Relaxed structures from a DFT study of Mn at the Σ3 (110) twist grain boundary in bcc Mo

They can include metastable forms and reference structures, such as a clean host or a free molecule. Learned potentials proposed many of the starting structures, and made any amorphous part.

A periodic cell (MnMo155, net moment 2.7 μB), relaxed in r2SCAN with the first 24 atoms held:
156
Lattice="7.7178 5.4573 0 -7.7178 5.4573 0 -1.2939 -1.0299 29.1011" pbc="T T T"
Mo -3.859 4.106 0.008
Mo 3.859 4.106 0.008
Mo -3.859 6.834 0.008
Mo 3.859 6.834 0.008
Mo -1.278 2.285 0.075
Mo 1.276 3.164 0.08
Mo -1.278 5.014 0.075
Mo 6.44 5.014 0.075
Mo -6.442 5.892 0.08
Mo 1.276 5.893 0.08
Mo -1.278 7.742 0.075
Mo 1.276 8.621 0.08
Mo -3.873 1.317 26.81
Mo 1.288 2.204 26.816
Mo -3.873 4.046 26.81
Mo 3.845 4.046 26.81
Mo -6.43 4.932 26.816
Mo 1.288 4.933 26.816
Mo -3.873 6.774 26.81
Mo 1.288 7.661 26.816
Mo -1.293 0.379 26.88
Mo -1.293 3.108 26.88
Mo -1.293 5.836 26.88
Mo -1.293 8.565 26.88
Mo -0.001 1.366 2.288
Mo 2.573 2.281 2.274
Mo -2.575 3.185 2.275
Mo -0.001 4.095 2.287
Mo -5.144 5.01 2.275
Mo 2.573 5.01 2.275
Mo -2.575 5.914 2.274
Mo 5.143 5.913 2.274
Mo -0.001 6.823 2.288
Mo 2.574 7.739 2.274
Mo -2.575 8.642 2.275
Mo -0.001 9.552 2.288
Mo -1.291 2.284 4.503
Mo 1.284 3.189 4.503
Mo -3.862 4.101 4.499
Mo 3.856 4.101 4.499
Mo -1.291 5.013 4.504
Mo 6.428 5.014 4.505
Mo -6.432 5.917 4.503
Mo 1.285 5.918 4.502
Mo -3.862 6.829 4.499
Mo 3.856 6.829 4.499
Mo -1.291 7.741 4.504
Mo 1.284 8.645 4.504
Mo -0.005 1.377 6.736
Mo 2.571 2.285 6.736
Mo -2.58 3.197 6.733
Mo -0.005 4.105 6.731
Mo -5.147 5.014 6.735
Mo 2.57 5.013 6.736
Mo -2.581 5.926 6.734
Mo 5.138 5.926 6.733
Mo -0.006 6.834 6.736
Mo 2.57 7.743 6.736
Mo -2.58 8.655 6.733
Mo -0.005 9.563 6.732
Mo -1.293 2.294 8.964
Mo 1.28 3.199 8.961
Mo -3.866 4.109 8.97
Mo 3.851 4.11 8.969
Mo -1.294 5.021 8.962
Mo 6.42 5.018 8.968
Mo -6.437 5.923 8.962
Mo 1.278 5.926 8.963
Mo -3.866 6.839 8.967
Mo 3.852 6.838 8.966
Mo -1.294 7.754 8.964
Mo 1.284 8.66 8.967
Mo -0.009 1.389 11.176
Mo 2.559 2.297 11.187
Mo -2.586 3.2 11.19
Mo -0.009 4.117 11.18
Mo -5.141 5.044 11.212
Mo 2.567 5.027 11.19
Mo -2.58 5.932 11.188
Mo 5.137 5.933 11.187
Mo -0.009 6.845 11.177
Mo 2.562 7.75 11.189
Mo -2.595 8.642 11.21
Mo -0.008 9.574 11.177
Mo -1.283 2.32 13.381
Mo 1.284 3.192 13.388
Mo -3.872 4.068 13.449
Mo 3.855 4.115 13.446
Mo -1.311 5.065 13.386
Mo 6.432 5.054 13.379
Mo -6.454 5.918 13.391
Mo 1.266 5.926 13.388
Mo 3.851 6.821 13.449
Mo -1.279 7.792 13.387
Mo 1.272 8.652 13.389
Mn -3.87 6.816 13.456
Mo -0.009 1.303 15.68
Mo -2.589 2.191 15.741
Mo 2.58 3.06 15.725
Mo -0.009 4.031 15.683
Mo -2.594 4.927 15.73
Mo 5.128 4.916 15.739
Mo -5.143 5.807 15.729
Mo 2.57 5.808 15.749
Mo -0.009 6.757 15.684
Mo -2.589 7.642 15.724
Mo -0.008 9.488 15.686
Mo -5.147 3.078 15.755
Mo -1.292 0.371 17.94
Mo 1.278 2.196 17.935
Mo -1.293 3.103 17.935
Mo -3.866 4.011 17.948
Mo 3.854 4.005 17.944
Mo -6.443 4.927 17.941
Mo 1.279 4.92 17.933
Mo -1.293 5.829 17.939
Mo 1.276 7.653 17.942
Mo -1.29 8.557 17.939
Mo -3.863 6.737 17.95
Mo 3.853 6.736 17.952
Mo -0.009 1.287 20.155
Mo -2.577 2.201 20.162
Mo -5.154 3.104 20.162
Mo 2.564 3.103 20.161
Mo -0.008 4.016 20.156
Mo -2.576 4.928 20.165
Mo 5.142 4.926 20.163
Mo -5.152 5.834 20.158
Mo 2.565 5.83 20.161
Mo -0.008 6.745 20.155
Mo -2.577 7.656 20.16
Mo -0.008 9.474 20.16
Mo -1.293 0.383 22.399
Mo -3.864 1.294 22.391
Mo 1.277 2.197 22.392
Mo -1.292 3.11 22.398
Mo -3.865 4.023 22.393
Mo 3.853 4.023 22.392
Mo -6.442 4.927 22.391
Mo 1.276 4.927 22.392
Mo -1.293 5.84 22.398
Mo -3.865 6.752 22.392
Mo 1.277 7.653 22.393
Mo -1.292 8.567 22.398
Mo -0.009 1.299 24.616
Mo -2.578 2.202 24.617
Mo -5.153 3.117 24.605
Mo 2.564 3.117 24.605
Mo -7.727 4.028 24.616
Mo -0.009 4.027 24.615
Mo -2.577 4.93 24.616
Mo 5.14 4.93 24.616
Mo -5.153 5.846 24.606
Mo 2.565 5.845 24.606
Mo -0.009 6.756 24.616
Mo -2.577 7.659 24.617

A periodic cell (MnMo155, net moment 2.8 μB), relaxed in r2SCAN with the first 24 atoms held:
156
Lattice="7.7178 5.4573 0 -7.7178 5.4573 0 -1.2939 -1.0299 29.1011" pbc="T T T"
Mo -3.859 4.106 0.008
Mo 3.859 4.106 0.008
Mo -3.859 6.834 0.008
Mo 3.859 6.834 0.008
Mo -1.278 2.285 0.075
Mo 1.276 3.164 0.08
Mo -1.278 5.014 0.075
Mo 6.44 5.014 0.075
Mo -6.442 5.892 0.08
Mo 1.276 5.893 0.08
Mo -1.278 7.742 0.075
Mo 1.276 8.621 0.08
Mo -3.873 1.317 26.81
Mo 1.288 2.204 26.816
Mo -3.873 4.046 26.81
Mo 3.845 4.046 26.81
Mo -6.43 4.932 26.816
Mo 1.288 4.933 26.816
Mo -3.873 6.774 26.81
Mo 1.288 7.661 26.816
Mo -1.293 0.379 26.88
Mo -1.293 3.108 26.88
Mo -1.293 5.836 26.88
Mo -1.293 8.565 26.88
Mo 0 1.362 2.288
Mo 2.575 2.276 2.274
Mo -2.574 3.181 2.274
Mo 0 4.09 2.288
Mo -5.143 5.005 2.275
Mo 2.575 5.005 2.275
Mo -2.573 5.91 2.272
Mo 5.144 5.909 2.274
Mo 0 6.819 2.288
Mo 2.574 7.733 2.272
Mo -2.574 8.638 2.274
Mo 0 9.548 2.288
Mo -1.287 2.276 4.505
Mo 1.287 3.18 4.503
Mo -3.859 4.093 4.494
Mo 3.858 4.093 4.497
Mo -1.288 5.004 4.504
Mo 6.43 5.005 4.504
Mo -6.431 5.909 4.504
Mo 1.288 5.909 4.503
Mo -3.86 6.822 4.5
Mo 3.859 6.821 4.5
Mo -1.289 7.733 4.504
Mo 1.287 8.638 4.503
Mo -0.002 1.365 6.734
Mo 2.575 2.276 6.731
Mo -2.578 3.185 6.732
Mo -0.001 4.094 6.732
Mo -5.143 5.001 6.734
Mo 2.57 4.996 6.739
Mo -2.578 5.912 6.734
Mo 5.14 5.91 6.729
Mo -0.001 6.822 6.732
Mo 2.576 7.731 6.735
Mo -2.573 8.647 6.738
Mo -0.002 9.55 6.732
Mo -1.299 2.279 8.947
Mo -6.424 5.908 8.947
Mo 1.273 3.163 8.985
Mo -3.861 4.094 8.968
Mo 3.857 4.094 8.961
Mo -1.29 5.008 8.961
Mo 6.44 5.025 8.985
Mo 1.287 5.912 8.96
Mo -3.861 6.822 8.965
Mo 3.856 6.823 8.965
Mo -1.291 7.733 8.961
Mo 1.285 8.638 8.96
Mn -0.003 1.368 11.168
Mo 2.586 2.282 11.182
Mo -2.56 3.168 11.182
Mo -0.008 4.104 11.172
Mo -5.165 5.02 11.183
Mo 2.569 5.005 11.186
Mo -2.578 5.912 11.188
Mo 5.127 5.905 11.183
Mo -0.002 6.825 11.175
Mo 2.573 7.733 11.188
Mo -2.575 8.639 11.185
Mo 0.002 9.545 11.171
Mo 1.258 3.143 13.346
Mo 6.456 5.053 13.341
Mo -1.29 2.307 13.386
Mo -3.862 4.079 13.449
Mo -1.277 5.025 13.376
Mo -6.434 5.894 13.39
Mo 1.277 5.9 13.385
Mo -3.859 6.806 13.445
Mo 3.855 6.809 13.446
Mo -1.281 7.756 13.38
Mo 1.275 8.63 13.382
Mo 3.856 4.079 13.452
Mo -0.003 1.311 15.677
Mo -2.587 2.215 15.744
Mo -5.142 3.1 15.746
Mo 2.569 3.103 15.732
Mo -0.003 4.038 15.672
Mo -2.584 4.94 15.737
Mo 5.14 4.939 15.724
Mo -5.14 5.827 15.749
Mo -0.004 6.769 15.677
Mo -2.589 7.67 15.743
Mo -0.005 9.501 15.673
Mo 2.579 5.829 15.75
Mo -1.29 0.385 17.935
Mo 1.281 2.213 17.935
Mo -1.288 3.114 17.937
Mo 3.856 4.025 17.946
Mo -6.439 4.941 17.937
Mo 1.28 4.94 17.937
Mo -1.289 5.843 17.938
Mo -3.862 6.755 17.948
Mo 3.857 6.751 17.949
Mo 1.279 7.67 17.939
Mo -1.289 8.573 17.936
Mo -3.862 4.025 17.951
Mo -0.006 1.299 20.154
Mo -2.574 2.211 20.162
Mo -5.151 3.115 20.16
Mo 2.566 3.115 20.16
Mo -0.005 4.028 20.155
Mo -2.575 4.94 20.161
Mo 5.144 4.94 20.161
Mo -5.152 5.844 20.161
Mo 2.567 5.843 20.16
Mo -0.006 6.757 20.155
Mo -2.575 7.669 20.161
Mo -0.006 9.486 20.155
Mo -1.291 0.389 22.399
Mo -3.863 1.302 22.392
Mo 1.278 2.206 22.392
Mo -1.291 3.118 22.398
Mo -3.863 4.031 22.393
Mo 3.855 4.031 22.392
Mo -6.44 4.934 22.392
Mo 1.278 4.934 22.391
Mo -1.291 5.847 22.398
Mo -3.863 6.76 22.392
Mo 1.278 7.663 22.392
Mo -1.291 8.575 22.398
Mo -0.008 1.303 24.616
Mo -2.576 2.206 24.616
Mo -5.152 3.121 24.605
Mo 2.565 3.121 24.605
Mo -7.725 4.031 24.616
Mo -0.008 4.031 24.616
Mo -2.576 4.934 24.616
Mo 5.141 4.934 24.616
Mo -5.152 5.85 24.605
Mo 2.565 5.85 24.605
Mo -0.008 6.76 24.615
Mo -2.576 7.663 24.616

A slab (MnMo155, net moment 3.3 μB), relaxed in r2SCAN with the first 24 atoms held:
156
Lattice="7.7178 5.4573 0 -7.7178 5.4573 0 0 0 39.62" pbc="T T F"
Mo 1.286 2.173 17.513
Mo -3.873 4.019 17.513
Mo 3.845 4.019 17.513
Mo -6.432 4.901 17.513
Mo 1.286 4.902 17.513
Mo -3.873 6.747 17.513
Mo 3.845 6.748 17.513
Mo 1.286 7.63 17.513
Mo -1.294 3.096 17.575
Mo -1.294 5.824 17.575
Mo 6.424 5.825 17.575
Mo -1.294 8.553 17.575
Mo 2.565 3.096 19.814
Mo -5.153 5.824 19.814
Mo 2.565 5.825 19.814
Mo 2.565 8.553 19.814
Mo -0.017 2.171 19.882
Mo -2.57 4.021 19.882
Mo 5.148 4.021 19.882
Mo -0.017 4.9 19.882
Mo -2.57 6.75 19.882
Mo 5.148 6.75 19.882
Mo -0.017 7.628 19.882
Mo -0.017 10.357 19.882
Mo -0.007 1.277 6.5
Mo -2.579 2.184 6.5
Mo 2.566 3.095 6.5
Mo -0.007 4.006 6.5
Mo -2.579 4.912 6.5
Mo 5.139 4.912 6.5
Mo -5.152 5.824 6.5
Mo 2.566 5.823 6.5
Mo -0.007 6.735 6.5
Mo -2.579 7.641 6.5
Mo 2.566 8.552 6.5
Mo -0.007 9.463 6.5
Mo 1.28 2.185 8.619
Mo -1.293 3.095 8.62
Mo -3.865 4.005 8.619
Mo 3.852 4.005 8.619
Mo -6.438 4.914 8.619
Mo 1.279 4.914 8.619
Mo -1.293 5.824 8.62
Mo 6.425 5.824 8.62
Mo -3.865 6.733 8.619
Mo 3.852 6.733 8.619
Mo 1.279 7.643 8.619
Mo -1.293 8.552 8.62
Mo -0.008 1.276 10.858
Mo -2.578 2.186 10.858
Mo 2.566 3.095 10.859
Mo -0.008 4.005 10.858
Mo -2.578 4.915 10.858
Mo 5.14 4.915 10.858
Mo -5.152 5.824 10.859
Mo 2.566 5.824 10.859
Mo -0.008 6.733 10.858
Mo -2.578 7.643 10.858
Mo 2.566 8.553 10.859
Mo -0.008 9.462 10.858
Mo 1.278 2.183 13.09
Mo -1.293 3.095 13.096
Mo -3.864 4.008 13.09
Mo 3.854 4.008 13.09
Mo -6.44 4.911 13.09
Mo 1.278 4.912 13.09
Mo -1.293 5.824 13.096
Mo 6.425 5.824 13.096
Mo -3.864 6.737 13.09
Mo 3.854 6.736 13.09
Mo 1.278 7.64 13.09
Mo -1.293 8.553 13.097
Mo -0.009 1.279 15.316
Mo -2.578 2.183 15.315
Mo 2.565 3.096 15.305
Mo -0.009 4.008 15.316
Mo -2.578 4.912 15.316
Mo 5.14 4.912 15.316
Mo -5.152 5.824 15.304
Mo 2.566 5.824 15.304
Mo -0.009 6.736 15.316
Mo -2.578 7.641 15.316
Mo 2.566 8.553 15.304
Mo -0.009 9.465 15.316
Mo 1.281 1.28 22.078
Mo -1.293 3.096 22.087
Mo 1.281 4.008 22.08
Mo -3.868 4.913 22.076
Mo 3.851 4.914 22.076
Mo -1.294 5.825 22.091
Mo 6.425 5.825 22.093
Mo 1.281 6.737 22.078
Mo -3.869 7.642 22.081
Mo 3.849 7.642 22.079
Mo -1.294 8.552 22.087
Mo 1.282 9.466 22.08
Mo -0.004 2.184 24.307
Mo 2.567 3.099 24.295
Mo -2.581 4.008 24.308
Mo 5.137 4.009 24.309
Mo -0.006 4.912 24.305
Mo -5.153 5.826 24.301
Mo 2.565 5.825 24.302
Mo -2.582 6.737 24.305
Mo 5.138 6.739 24.305
Mo -0.005 7.642 24.308
Mo 2.566 8.555 24.299
Mo -0.007 10.368 24.302
Mo 1.281 1.277 26.525
Mo -1.295 3.098 26.54
Mo 1.28 4.003 26.54
Mo -3.865 4.915 26.54
Mo 3.85 4.917 26.533
Mo -1.293 5.825 26.536
Mo 6.427 5.828 26.539
Mo 1.281 6.734 26.532
Mo -3.869 7.643 26.538
Mo 3.851 7.646 26.536
Mo -1.293 8.554 26.533
Mo 1.282 9.465 26.54
Mo -0.007 2.186 28.775
Mo 2.563 3.093 28.761
Mo -2.579 4.007 28.764
Mo 5.139 4.007 28.759
Mo -0.007 4.92 28.761
Mo -5.152 5.827 28.773
Mo 2.569 5.831 28.767
Mo -2.577 6.736 28.764
Mo 5.136 6.735 28.764
Mo -0.011 7.639 28.768
Mo 2.566 8.55 28.759
Mo -0.004 10.377 28.762
Mo 1.279 1.278 31.02
Mo -1.278 3.093 30.983
Mo 1.284 4.015 31.006
Mo -3.881 4.921 30.985
Mo 3.848 4.913 30.993
Mo -1.309 5.803 31.033
Mo 6.418 5.818 31.009
Mo 1.28 6.736 30.987
Mo -3.859 7.653 31.009
Mo 3.868 7.667 31.033
Mo -1.289 8.557 30.992
Mo 1.275 9.455 31.006
Mo -0.021 2.209 33.116
Mo 2.57 3.105 33.121
Mo 5.139 4.008 33.143
Mo 0.057 4.955 33.118
Mo -5.136 5.804 33.116
Mo 2.572 5.814 33.147
Mo 5.128 6.676 33.117
Mo -2.568 6.796 33.117
Mo -0.012 7.655 33.146
Mo 2.502 8.515 33.118
Mo -0.01 10.365 33.121
Mn -2.579 4.007 33.26

A slab (MnMo155, net moment 3.2 μB), relaxed in r2SCAN with the first 24 atoms held:
156
Lattice="7.7178 5.4573 0 -7.7178 5.4573 0 0 0 39.62" pbc="T T F"
Mo 1.286 2.173 17.513
Mo -3.873 4.019 17.513
Mo 3.845 4.019 17.513
Mo -6.432 4.901 17.513
Mo 1.286 4.902 17.513
Mo -3.873 6.747 17.513
Mo 3.845 6.748 17.513
Mo 1.286 7.63 17.513
Mo -1.294 3.096 17.575
Mo -1.294 5.824 17.575
Mo 6.424 5.825 17.575
Mo -1.294 8.553 17.575
Mo 2.565 3.096 19.814
Mo -5.153 5.824 19.814
Mo 2.565 5.825 19.814
Mo 2.565 8.553 19.814
Mo -0.017 2.171 19.882
Mo -2.57 4.021 19.882
Mo 5.148 4.021 19.882
Mo -0.017 4.9 19.882
Mo -2.57 6.75 19.882
Mo 5.148 6.75 19.882
Mo -0.017 7.628 19.882
Mo -0.017 10.357 19.882
Mo -0.007 1.278 6.5
Mo -2.579 2.184 6.5
Mo 2.566 3.096 6.5
Mo -0.007 4.007 6.5
Mo -2.579 4.913 6.5
Mo 5.139 4.913 6.5
Mo -5.152 5.824 6.5
Mo 2.566 5.824 6.5
Mo -0.007 6.735 6.5
Mo -2.579 7.642 6.5
Mo 2.566 8.553 6.5
Mo -0.008 9.464 6.5
Mo 1.279 2.186 8.619
Mo -1.293 3.096 8.62
Mo -3.866 4.005 8.619
Mo 3.852 4.005 8.619
Mo -6.439 4.915 8.619
Mo 1.279 4.915 8.619
Mo -1.293 5.824 8.62
Mo 6.425 5.824 8.62
Mo -3.866 6.734 8.619
Mo 3.852 6.734 8.619
Mo 1.279 7.643 8.619
Mo -1.293 8.553 8.62
Mo -0.008 1.276 10.858
Mo -2.578 2.186 10.858
Mo 2.566 3.096 10.859
Mo -0.008 4.005 10.858
Mo -2.579 4.915 10.858
Mo 5.139 4.915 10.858
Mo -5.152 5.824 10.859
Mo 2.566 5.824 10.859
Mo -0.008 6.734 10.858
Mo -2.579 7.644 10.858
Mo 2.566 8.553 10.859
Mo -0.008 9.462 10.858
Mo 1.278 2.183 13.09
Mo -1.293 3.096 13.096
Mo -3.864 4.008 13.09
Mo 3.854 4.008 13.09
Mo -6.44 4.912 13.09
Mo 1.278 4.912 13.09
Mo -1.293 5.824 13.097
Mo 6.424 5.824 13.097
Mo -3.864 6.737 13.09
Mo 3.853 6.737 13.09
Mo 1.278 7.641 13.09
Mo -1.293 8.553 13.097
Mo -0.009 1.279 15.316
Mo -2.578 2.184 15.316
Mo 2.565 3.096 15.304
Mo -0.009 4.008 15.316
Mo -2.578 4.913 15.315
Mo 5.14 4.913 15.316
Mo -5.152 5.824 15.304
Mo 2.565 5.825 15.304
Mo -0.009 6.736 15.316
Mo -2.578 7.641 15.316
Mo 2.565 8.553 15.304
Mo -0.009 9.465 15.316
Mo 1.281 1.279 22.078
Mo -1.293 3.096 22.09
Mo 1.282 4.009 22.078
Mo -3.868 4.913 22.077
Mo 3.85 4.913 22.078
Mo -1.293 5.825 22.09
Mo 6.424 5.825 22.09
Mo 1.281 6.736 22.077
Mo -3.869 7.641 22.078
Mo 3.849 7.642 22.078
Mo -1.293 8.554 22.09
Mo 1.281 9.465 22.078
Mo -0.005 2.185 24.305
Mo 2.565 3.096 24.298
Mo -2.581 4.008 24.305
Mo 5.136 4.008 24.305
Mo -0.005 4.913 24.306
Mo -5.153 5.825 24.3
Mo 2.566 5.825 24.3
Mo -2.582 6.737 24.306
Mo 5.138 6.737 24.306
Mo -0.006 7.642 24.305
Mo 2.565 8.554 24.297
Mo -0.007 10.37 24.306
Mo 1.282 1.278 26.532
Mo -1.293 3.098 26.535
Mo 1.278 4.001 26.539
Mo -3.868 4.915 26.536
Mo 3.849 4.914 26.532
Mo -1.293 5.825 26.535
Mo 6.424 5.825 26.536
Mo 1.281 6.735 26.536
Mo -3.865 7.649 26.539
Mo 3.849 7.647 26.532
Mo -1.294 8.552 26.535
Mo 1.282 9.46 26.532
Mo 5.134 6.736 28.747
Mo -0.003 10.372 28.747
Mo -0.016 2.175 28.781
Mo 2.566 3.096 28.76
Mo -2.579 4.007 28.762
Mo 5.147 4.017 28.781
Mo -0.005 4.919 28.765
Mo -5.153 5.824 28.758
Mo 2.566 5.826 28.758
Mo -2.582 6.731 28.765
Mo -0.008 7.643 28.762
Mo 2.566 8.554 28.759
Mo 1.283 1.275 30.998
Mo -1.297 3.097 30.997
Mo 1.281 4.009 31.008
Mo -3.87 4.912 31.01
Mo 3.848 4.917 30.998
Mo -1.293 5.825 31.01
Mn 6.424 5.825 30.964
Mo 1.283 6.738 31.01
Mo -3.868 7.642 31.009
Mo 3.874 7.625 30.993
Mo -1.289 8.553 30.997
Mo 1.256 9.482 30.993
Mo -0.034 2.143 33.063
Mo 2.566 3.096 33.124
Mo -2.595 3.998 33.124
Mo 5.165 4.051 33.063
Mo -0.001 4.92 33.127
Mo -5.156 5.804 33.129
Mo 2.569 5.847 33.129
Mo -2.585 6.729 33.127
Mo 5.105 6.754 33.148
Mo 0.008 7.653 33.124
Mo 2.566 8.554 33.144
Mo 0.026 10.353 33.149
